Ir2RhAl3 (Cmmm)

Ir2RhAl3 was derived from Ru2RhAl3 (Cmmm; itself a constructed crystal) by replacing Ru by Ir.

How was it computed?
r2SCAN: meta-GGA DFT (our DFT code), gave the structure
HSE06: hybrid DFT (our DFT code), relaxed for itself
PBEsol: plane-wave DFT (our DFT code), relaxed for itself
HISS+SOC: hybrid DFT (our DFT code), relaxed for itself

Computing times, on virtual CPUs of a shared AMD EPYC server
Method | k-points | One run
r2SCAN (our DFT code) | 9×9×13 | 62 s on 1 CPU
r2SCAN (VASP) | 9×9×13 | not given
PBEsol (our DFT code) | 9×9×13 | 38 s on 1 CPU
OFR2 (VASP) | 9×9×13 | not given
r2SCAN+rVV10 (our DFT code) | 9×9×13 | 65 s on 2 CPUs
HISS+SOC (our DFT code) | 7×7×11 | 91 s on 16 CPUs
HSE06 (our DFT code) | 7×7×11 | 34 s on 4 CPUs
RPA@r2SCAN (VASP) | n/a | not given
PBEsol+DMFT (w2dynamics) | 12×8×8 | not given
One run is the wall time to compute the 6-atom cell from scratch, at fixed geometry with those k-points, plus any analysis of its bands, orbitals and charges, which differs between methods. The RPA's time for a cell covers about twenty starts of its program, on the primitive cell and several k-meshes, which count as one run. DMFT's k-points and times are for primitive cells, which can have fewer atoms, and one run covers its bands and all the iterations of its loop.

HSE06 tends to make a metal's bands too wide and its moments too large, so a GGA is often nearer to measurement. HISS+SOC tends to make a metal's bands too wide and its moments too large, so a GGA is often nearer to measurement. HISS is a doubly range-separated hybrid on PBE, with exact exchange only at middle range. The density of states is a broadened average over interpolated bands, and can be 20% or more from the value at the Fermi level itself.

Where are the atoms?
The crystal is orthorhombic, Cmmm (No. 65), with a = 4.225 Å, b = 12.677 Å, c = 2.988 Å. Its sites are Al 2c (0, 1/2, 1/2), 4j (0, 0.1657, 1/2); Ir 4i (0, 0.3334, 0); Rh 2a (0, 0, 0).

What is known of its stability?
At 0 K, r2SCAN finds no imaginary vibration at the zone centre. The RPA's numerical error is about 5 meV per atom in a crystal with a clear gap and 15 in one without, or at times three times that, so it doesn't resolve smaller differences. In RPA@r2SCAN (VASP), at the r2SCAN geometry, this crystal's formation energy from the elements is −1.024 eV/atom.

What does the calculation predict?
Property | r2SCAN | HSE06 | PBEsol | HISS+SOC
Formation energy (eV/atom) | −1.083 | −1.233 | −0.984 | n/a
Volume per atom (Å³) | 13.34 | 13.22 | 13.28 | 13.06
Bulk modulus (GPa) | n/a | n/a | 235 | n/a
Density of states at E_F (states/eV per atom) | 0.29 | 0.14 | 0.33 | 0.12
Shear modulus (GPa) | n/a | n/a | 114 | n/a
Debye temperature from elasticity (K) | n/a | n/a | 434 | n/a
Highest phonon at Γ (cm⁻¹) | 367 | 373 | 365 | n/a

It has no band gap in r2SCAN, and the states at the Fermi level are mainly Ir d and Rh d. It has none in HISS+SOC or HSE06 either. Dynamical mean-field theory (PBEsol+DMFT in w2dynamics; U = 4.5 eV and J = 0.67 eV on Rh d) describes the paramagnet at 600 K. Such results depend on U and J. The paramagnet is a Fermi liquid. It has a mass enhancement of 1.0 and no large unscreened d moment.